Relaxed structures: R-3m NaInS2(10-14) on P4mm BaTiO3(100)

1 cell of NaInS2(10-14) on 2 of BaTiO3(100), with [1-210] along [010]; the film is strained by +4.4% and +2.2% in the plane and −1.8% along its normal. The learned potential PET-MAD placed the film on the substrate, for up to three pairs of terminations. DFT then relaxed up to 6 Å on each side of the interface, with the rest of the substrate held and the rest of the film rigid, and the same atoms of each slab alone.

The interface (10 Ba, 7 In, 7 Na, 30 O, 14 S and 10 Ti atoms), relaxed in r2SCAN+rVV10:
78
Lattice="3.9762 0 0 0 8.0758 0 0 0 50.4" pbc="T T F"
O 1.981 1.968 6.833
O 1.981 6.006 6.833
Ba 0.01 0.02 6.878
Ba 0.01 4.058 6.878
O 3.968 1.98 8.744
Ti 2.004 2.074 8.726
O 1.986 3.969 8.736
O 3.968 6.018 8.744
Ti 2.004 6.112 8.726
O 1.986 8.007 8.736
Ba 0.004 0.014 10.783
O 1.986 1.972 10.773
Ba 0.004 4.052 10.783
O 1.986 6.01 10.773
O 0 1.974 12.744
Ti 1.988 2.087 12.744
O 1.988 3.953 12.744
O 0 6.012 12.744
Ti 1.988 6.125 12.744
O 1.988 7.991 12.744
Ba 0 0.013 14.732
O 1.988 1.974 14.732
Ba 0 4.051 14.732
O 1.988 6.012 14.732
O 0 1.974 16.72
Ti 1.988 2.087 16.72
O 1.988 3.953 16.72
O 0 6.012 16.72
Ti 1.988 6.125 16.72
O 1.988 7.991 16.72
Ba 0 0.013 18.708
O 1.988 1.974 18.708
Ba 0 4.051 18.708
O 1.988 6.012 18.708
O 0.037 1.975 20.696
Ti 1.93 2.099 20.684
O 2 3.943 20.688
O 0.039 6.012 20.693
Ti 1.931 6.134 20.697
O 1.999 7.986 20.698
Ba 3.951 0.017 22.71
O 2.009 1.991 22.689
Ba 3.954 4.057 22.72
O 2.017 5.981 22.674
Ti 1.901 2.076 24.612
Ti 1.907 6.188 24.628
O 1.998 7.982 24.578
O 0.065 1.977 24.691
O 0.069 5.981 24.673
O 2.018 3.894 24.751
Na 3.963 4.011 26.259
S 2.064 1.596 27.227
S 2.063 6.185 27.159
In 0.069 7.903 27.341
In 2.052 1.808 29.923
Na 2.051 5.744 29.892
S 0.064 8.044 29.875
S 0.065 3.578 29.968
S 2.053 1.78 32.511
In 0.065 3.605 32.603
Na 0.065 7.644 32.605
S 2.054 5.432 32.698
S 0.065 3.655 35.202
Na 2.053 1.443 35.295
In 2.053 5.481 35.293
S 0.066 7.307 35.389
S 2.053 5.53 37.892
Na 0.065 3.318 37.986
In 0.065 7.356 37.984
S 2.054 1.107 38.08
S 0.065 7.391 40.605
In 2.054 1.127 40.689
S 0.068 2.977 40.661
Na 2.054 5.191 40.726
In 0.07 3.159 43.16
S 2.052 1.274 43.295
Na 0.07 7.059 43.432
S 2.06 4.79 43.58

The strained slab of R-3m NaInS2(10-14) alone (7 In, 7 Na and 14 S atoms), relaxed in r2SCAN+rVV10:
28
Lattice="3.9762 0 0 0 8.0758 0 0 0 30.24" pbc="T T F"
S 2.061 6.201 6.833
Na 0.07 3.928 6.984
S 2.054 1.64 7.12
In 0.072 7.831 7.255
In 2.057 1.787 9.725
Na 2.057 5.797 9.69
S 0.068 3.598 9.812
S 0.069 8.013 9.755
S 2.056 1.81 12.337
In 0.069 3.635 12.429
Na 0.069 7.674 12.431
S 2.058 5.462 12.525
S 0.068 3.685 15.028
Na 2.057 1.473 15.122
In 2.057 5.51 15.12
S 0.07 7.337 15.216
S 2.056 5.56 17.719
Na 0.069 3.348 17.813
In 0.069 7.386 17.811
S 2.058 1.137 17.906
S 0.068 7.421 20.431
In 2.058 1.157 20.516
S 0.071 3.007 20.487
Na 2.058 5.221 20.553
In 0.073 3.189 22.987
S 2.055 1.304 23.121
Na 0.074 7.088 23.259
S 2.064 4.819 23.407

The interface (10 Ba, 7 In, 7 Na, 30 O, 14 S and 10 Ti atoms), relaxed in r2SCAN+rVV10:
78
Lattice="3.9762 0 0 0 8.0758 0 0 0 50.4" pbc="T T F"
O 0.096 1.929 6.571
O 2.035 3.887 6.593
O 0.096 5.967 6.571
O 2.035 7.925 6.593
Ti 1.912 2.096 6.704
Ti 1.912 6.134 6.704
Ba 3.957 0.009 8.504
Ba 3.957 4.047 8.504
O 2.011 1.966 8.584
O 2.011 6.004 8.584
O 0.048 1.962 10.571
Ti 1.919 2.101 10.589
O 2.007 3.935 10.574
O 0.048 6 10.571
Ti 1.919 6.139 10.589
O 2.007 7.973 10.574
Ba 0 0.013 12.557
O 1.988 1.974 12.557
Ba 0 4.051 12.557
O 1.988 6.012 12.557
O 0 1.974 14.545
Ti 1.988 2.087 14.545
O 1.988 3.953 14.545
O 0 6.012 14.545
Ti 1.988 6.125 14.545
O 1.988 7.991 14.545
Ba 0 0.013 16.533
O 1.988 1.974 16.533
Ba 0 4.051 16.533
O 1.988 6.012 16.533
O 0 1.974 18.521
Ti 1.988 2.087 18.521
O 1.988 3.953 18.521
O 0 6.012 18.521
Ti 1.988 6.125 18.521
O 1.988 7.991 18.521
Ba 3.972 0.021 20.484
O 1.993 1.973 20.49
Ba 3.972 4.037 20.483
O 1.992 6.011 20.514
O 0.016 1.994 22.494
Ti 1.961 2.08 22.545
O 1.991 3.972 22.505
O 0.015 6.017 22.51
Ti 1.961 6.106 22.52
O 1.99 7.997 22.501
Ba 3.966 8.066 24.336
Ba 3.966 4.063 24.361
O 1.996 1.983 24.453
O 1.993 6.01 24.495
Na 1.99 1.967 27.015
S 0.004 4.219 27.433
In 1.992 6.079 27.376
S 0.004 7.784 27.373
S 1.992 5.94 29.971
Na 0.004 0.113 30.07
S 1.992 2.32 30.107
In 0.004 4.137 30.063
In 1.992 2.293 32.743
S 0.003 4.119 32.651
Na 1.992 6.33 32.745
S 0.005 0.466 32.839
S 1.992 2.243 35.342
In 0.004 0.418 35.434
Na 0.004 4.455 35.436
S 1.993 6.667 35.529
S 0.003 0.368 38.033
Na 1.992 2.58 38.127
In 1.992 6.619 38.124
S 0.005 4.792 38.22
S 1.992 6.584 40.745
S 1.995 2.922 40.801
In 0.005 4.771 40.83
Na 0.005 0.708 40.867
In 1.997 2.74 43.301
S 0.002 4.624 43.435
Na 1.997 6.916 43.573
S 0.011 1.109 43.72
